Crystal record: VMoNi12In2 (I4/mmm)

VMoNi12In2 was derived from VNi6In (P4/mmm; itself a constructed crystal) by replacing 50% of the V by Nb in an ordered pattern, then replacing Nb by Mo.

How was it computed?
r2SCAN: meta-GGA DFT (VASP), gave the structure
PBEsol: plane-wave DFT (VASP), relaxed for itself
PET-OMat-S: machine-learned potential, relaxed for itself

Computing times, on virtual CPUs of a shared Intel Xeon server
Method | k-points | One run
r2SCAN (VASP) | 6×6×6 | not given
PBEsol (VASP) | 6×6×6 | not given
PET-OMat-S | n/a | under 1 s on 1 CPU
PBEsol+DMFT (w2dynamics) | 8×8×8 | 19 min on 16 CPUs
One run is the wall time to compute the 16-atom cell from scratch, at fixed geometry with those k-points, plus any analysis of its bands, orbitals and charges, which differs between methods. DMFT's k-points and times are for primitive cells, which can have fewer atoms, and one run covers its bands and all the iterations of its loop.

The properties listed below are for a state with no moment on Ni. The density of states is a broadened average over interpolated bands, and can be 20% or more from the value at the Fermi level itself.

What does the calculation predict?
Property | Method and value
Formation energy (eV/atom) | r2SCAN gives −0.112, PBEsol gives −0.161, PET-OMat-S gives −0.131
Volume per atom (Å³) | r2SCAN gives 11.92, PBEsol gives 11.77, PET-OMat-S gives 12.22
Bulk modulus (GPa) | PET-OMat-S gives 180
Density of states within 0.4 eV of E_F (states/eV per atom) | r2SCAN gives 0.74, PBEsol gives 0.76

It has no band gap in r2SCAN, and the states at the Fermi level are mainly Ni d. Dynamical mean-field theory (PBEsol+DMFT in w2dynamics; U = 3.2 eV and J = 0.53 eV on Mo d; U = 8.5 eV and J = 0.93 eV on Ni d; U = 4.9 eV and J = 0.64 eV on V d) describes the paramagnet at 600 K. Such results depend on U and J. The paramagnet is a Fermi liquid. It has a mass enhancement of 1.4 and no large unscreened d moment.

What is known of its stability?
At 0 K, PET-OMat-S finds no imaginary vibration in a supercell of 64 atoms.

Where are the atoms?
Tetragonal, I4/mmm (No. 139), with a = 5.136 Å, c = 14.465 Å
Mo 2a (0, 0, 0)
V 2b (0, 0, 1/2)
Ni 4c (0, 1/2, 0), 4d (0, 1/2, 1/4), 16m (0.253, 0.253, 0.1164)
In 4e (0, 0, 0.2483)